Relaxed structures from a DFT study of Ge on Ti's site in TiO2 (I41/amd)

They can include metastable forms, forms that only their symmetry keeps from distorting, and reference structures, such as a clean host or a free molecule. Many lattices were held, and may come from another functional. Learned potentials proposed many of the starting structures, and made any amorphous part.

A supercell with the defect (1 Ge, 108 O and 53 Ti atoms, charge +1, net moment 1 μB), relaxed in HSE06:
162
Lattice="-3.7775 7.5551 9.5809 -7.5551 3.7775 -9.5809 -13.2214 -1.8888 4.7904" pbc="T T T"
O -15.111 2.836 -6.408
O -11.338 2.831 -6.414
O -7.565 2.851 -6.414
Ti -13.218 2.839 -5.983
Ti -9.442 2.842 -5.988
Ti -5.664 2.837 -6.004
O -13.22 4.734 -5.568
O -9.456 4.724 -5.571
O -16.991 2.831 -4.013
O -13.228 2.839 -4.015
O -9.456 2.834 -4.017
O -5.614 2.817 -4.009
O -9.444 6.609 -4.008
Ti -16.996 4.716 -3.589
Ti -13.226 4.739 -3.584
Ti -9.447 4.722 -3.59
O -15.112 4.722 -3.166
O -11.336 4.727 -3.169
O -7.552 4.704 -3.179
O -5.61 0.946 -1.692
O -1.93 0.944 -1.747
O -17.003 0.908 -1.619
O -9.434 0.946 -1.614
O -13.216 0.96 -1.617
O -20.779 4.713 -1.618
O -16.998 4.698 -1.611
O -13.226 4.706 -1.609
O -9.441 4.72 -1.616
O -5.667 4.73 -1.616
O -13.222 8.49 -1.606
O -9.444 8.499 -1.617
Ti -15.112 0.945 -1.207
Ti -7.566 0.949 -1.179
Ti -11.336 0.955 -1.181
Ti -18.891 4.719 -1.201
Ti -15.113 4.714 -1.183
Ti -11.334 4.724 -1.197
Ti -7.554 4.724 -1.202
Ti -11.33 8.499 -1.196
Ti -3.774 0.949 -1.114
O -18.893 2.824 -0.775
O -11.323 2.836 -0.777
O -7.531 2.831 -0.783
O -3.777 2.844 -0.784
O -18.886 6.605 -0.782
O -15.113 6.59 -0.776
O -11.333 6.609 -0.778
O -7.552 6.612 -0.78
O -11.351 10.39 -0.783
O -15.114 2.79 -0.747
O -15.148 0.898 0.831
O -11.32 0.948 0.774
O -7.552 0.946 0.766
O -3.767 0.944 0.754
O -18.891 4.717 0.778
O -15.107 4.703 0.786
O -11.337 4.72 0.783
O -7.548 4.724 0.779
O -15.12 8.487 0.782
O -11.327 8.501 0.781
Ti -18.884 2.835 1.198
Ti -15.107 2.786 1.223
Ti -11.324 2.836 1.203
Ti -7.544 2.846 1.203
Ti -3.781 2.88 1.207
Ti -22.664 6.607 1.199
Ti -18.889 6.605 1.194
Ti -15.113 6.57 1.204
Ti -11.34 6.605 1.198
Ti -7.557 6.618 1.192
Ti -15.116 10.335 1.198
Ti -11.352 10.383 1.193
O -17.001 2.843 1.625
O -13.219 2.814 1.62
O -9.436 2.835 1.62
O -5.664 2.831 1.62
O -20.775 6.607 1.615
O -17.002 6.603 1.615
O -13.224 6.611 1.611
O -9.441 6.603 1.614
O -13.23 10.38 1.608
O -11.353 -0.945 3.166
O -15.11 2.833 3.185
O -11.328 2.832 3.177
O -7.547 2.848 3.179
O -3.783 2.853 3.176
O -18.888 6.615 3.173
O -15.112 6.601 3.172
O -11.337 6.593 3.17
O -7.555 6.642 3.175
Ti -13.2 -0.942 3.597
Ti -9.435 -0.94 3.588
Ti -17.006 2.849 3.591
Ti -13.218 2.833 3.594
Ti -9.443 2.833 3.594
Ti -5.667 2.834 3.616
Ti -1.889 2.832 3.594
Ti -20.776 6.613 3.586
Ti -17.001 6.616 3.589
Ti -13.219 6.608 3.589
Ti -9.438 6.608 3.576
Ti -5.665 6.608 3.58
O -13.235 0.942 4.009
O -9.443 0.944 4.011
O -17 4.729 4.018
O -13.219 4.719 4.01
O -9.444 4.726 4.016
O -5.665 4.761 4.041
O -20.781 8.503 4.007
O -17.001 8.505 4.011
O -13.229 8.5 4.008
O -9.526 8.499 3.978
O -13.249 -0.944 5.553
O -17.009 2.842 5.578
O -13.212 2.831 5.572
O -9.444 2.832 5.572
O -5.667 2.844 5.573
O -20.784 6.614 5.564
O -16.996 6.619 5.573
O -13.231 6.612 5.565
O -9.39 6.625 5.573
O -5.704 6.652 5.622
Ti -9.588 8.496 5.938
Ti -13.225 0.949 5.989
Ti -16.984 4.747 5.994
Ti -13.212 4.724 5.984
Ti -9.435 4.713 5.987
Ti -5.665 4.76 6.009
Ti -20.794 8.497 5.979
Ti -17.014 8.512 5.988
Ti -13.281 8.498 5.972
O -7.512 8.499 6.168
O -11.334 0.935 6.406
O -15.116 0.951 6.408
O -18.887 4.745 6.421
O -15.105 4.723 6.401
O -11.325 4.743 6.4
O -7.556 4.711 6.415
O -3.778 4.737 6.408
O -22.67 8.517 6.4
O -18.89 8.488 6.419
O -15.116 8.505 6.405
O -11.362 8.502 6.39
O -16.988 4.712 7.964
O -13.214 4.72 7.96
O -9.443 4.706 7.966
Ti -15.104 4.712 8.38
Ti -11.33 4.719 8.38
Ti -7.56 4.708 8.383
O -15.102 2.83 8.801
O -15.106 6.61 8.799
O -11.309 6.615 8.795
O -7.556 6.598 8.793
O -18.802 6.61 8.873
O -15.095 4.718 10.354
O -11.336 4.723 10.355
Ge -18.77 6.607 10.748
Ti -15.096 6.602 10.755
Ti -11.326 6.601 10.774
O -16.987 6.61 11.17
O -13.22 6.614 11.198
O -9.446 6.615 11.193
